Relaxed surfaces of Er3Rh7P4 (C2/m)

Miller indices refer to the conventional cell with roughly a = 14.9 Å, b = 3.9 Å, c = 9.1 Å, beta = 124.4°. A slab's termination, or an adsorbate's site, needn't be the most stable one. Unless it was free, the lattice is the bulk crystal's, which may come from another functional.

A (20-1) slab (6 Er, 8 P and 14 Rh atoms), relaxed in r2SCAN with the first 19 atoms held:
28
Lattice="3.9052 0 0 1.9526 7.8143 0 0 0 28.2131" pbc="T T F"
Rh 3.905 6.365 6.637
Er 3.905 3.351 6.895
P 1.953 7.511 7.113
Rh 1.953 1.212 7.247
Rh 1.953 4.928 8.072
P 1.953 2.743 8.925
Rh 3.905 1.019 9.22
Er 3.905 6.681 9.277
Rh 3.905 3.706 9.845
Rh 1.953 5.261 11.074
P 1.953 7.701 11.229
Er 1.953 2.16 11.658
P 3.905 4.432 12.087
Rh 3.905 6.872 12.242
Rh 3.905 0.613 13.471
Er 1.953 5.48 13.973
Rh 3.905 3.295 14.134
P 1.953 1.65 14.436
Rh 3.905 7.146 15.199
P 3.905 4.823 15.925
Rh 1.953 3.185 16.263
Er 3.905 1.031 16.477
Rh 1.953 5.874 16.849
Rh 3.905 7.334 18.274
P 1.953 2.136 18.488
Er 3.905 4.304 18.602
P 1.953 6.552 19.086
Rh 3.905 1.19 19.215

A (20-1) slab with CO added as an adsorbate (1 C, 12 Er, 1 O, 16 P and 28 Rh atoms), relaxed in r2SCAN with the first 40 atoms held:
58
Lattice="7.8104 0 0 1.9526 7.8143 0 0 0 28.2131" pbc="T T F"
Rh 3.905 1.194 6.492
Rh 7.81 1.194 6.492
P 1.953 6.549 6.616
P 5.858 6.549 6.616
Er 3.905 4.306 7.087
Er 7.81 4.306 7.087
P 1.953 2.138 7.221
P 5.858 2.138 7.221
Rh 3.905 7.336 7.428
Rh 7.81 7.336 7.428
Rh 1.953 5.88 8.856
Rh 5.858 5.88 8.856
Er 3.905 1.031 9.233
Er 7.81 1.031 9.233
Rh 1.953 3.184 9.45
Rh 5.858 3.184 9.45
P 3.905 4.829 9.752
P 7.81 4.829 9.752
Rh 3.905 7.146 10.514
Rh 7.81 7.146 10.514
P 1.953 1.65 11.277
P 5.858 1.65 11.277
Rh 3.905 3.295 11.579
Rh 7.81 3.295 11.579
Er 1.953 5.48 11.74
Er 5.858 5.48 11.74
Rh 3.905 0.613 12.242
Rh 7.81 0.613 12.242
Rh 3.905 6.872 13.471
Rh 7.81 6.872 13.471
P 3.905 4.432 13.626
P 7.81 4.432 13.626
Er 1.953 2.16 14.055
Er 5.858 2.16 14.055
P 1.953 7.701 14.484
P 5.858 7.701 14.484
Rh 1.953 5.261 14.639
Rh 5.858 5.261 14.639
Rh 3.905 3.706 15.868
Rh 7.81 3.706 15.868
Rh 3.941 1.062 16.34
Rh 7.801 1.058 16.482
Er 3.911 6.663 16.472
Er 7.815 6.664 16.462
P 1.973 2.534 16.758
P 5.853 2.781 16.896
Rh 1.939 4.752 17.45
Rh 5.881 4.951 17.901
Rh 2.176 0.936 18.433
Rh 5.644 1.018 18.45
P 7.794 0.182 18.713
P 5.886 7.145 18.715
Er 7.915 3.142 18.946
Er 3.83 3.252 18.967
Rh 3.435 6.21 19.175
Rh 8.257 6.237 19.163
C 1.926 4.896 19.463
O 1.936 3.787 20.211

A (20-1) slab (12 Er, 16 P and 28 Rh atoms), relaxed in r2SCAN with the first 40 atoms held:
56
Lattice="7.8104 0 0 1.9526 7.8143 0 0 0 28.2131" pbc="T T F"
Rh 3.905 1.194 6.492
Rh 7.81 1.194 6.492
P 1.953 6.549 6.616
P 5.858 6.549 6.616
Er 3.905 4.306 7.087
Er 7.81 4.306 7.087
P 1.953 2.138 7.221
P 5.858 2.138 7.221
Rh 3.905 7.336 7.428
Rh 7.81 7.336 7.428
Rh 1.953 5.88 8.856
Rh 5.858 5.88 8.856
Er 3.905 1.031 9.233
Er 7.81 1.031 9.233
Rh 1.953 3.184 9.45
Rh 5.858 3.184 9.45
P 3.905 4.829 9.752
P 7.81 4.829 9.752
Rh 3.905 7.146 10.514
Rh 7.81 7.146 10.514
P 1.953 1.65 11.277
P 5.858 1.65 11.277
Rh 3.905 3.295 11.579
Rh 7.81 3.295 11.579
Er 1.953 5.48 11.74
Er 5.858 5.48 11.74
Rh 3.905 0.613 12.242
Rh 7.81 0.613 12.242
Rh 3.905 6.872 13.471
Rh 7.81 6.872 13.471
P 3.905 4.432 13.626
P 7.81 4.432 13.626
Er 1.953 2.16 14.055
Er 5.858 2.16 14.055
P 1.953 7.701 14.484
P 5.858 7.701 14.484
Rh 1.953 5.261 14.639
Rh 5.858 5.261 14.639
Rh 3.905 3.706 15.868
Rh 7.81 3.706 15.868
Er 3.904 6.679 16.438
Er 7.811 6.682 16.435
Rh 3.906 1.02 16.493
Rh 7.809 1.021 16.494
P 1.953 2.745 16.787
P 5.858 2.738 16.786
Rh 1.95 4.928 17.637
Rh 5.86 4.927 17.641
Rh 1.955 1.211 18.463
Rh 5.855 1.208 18.468
P 1.951 7.517 18.599
P 5.858 7.491 18.595
Er 7.809 3.34 18.817
Er 3.907 3.359 18.818
Rh 3.897 6.362 19.075
Rh 7.817 6.358 19.072
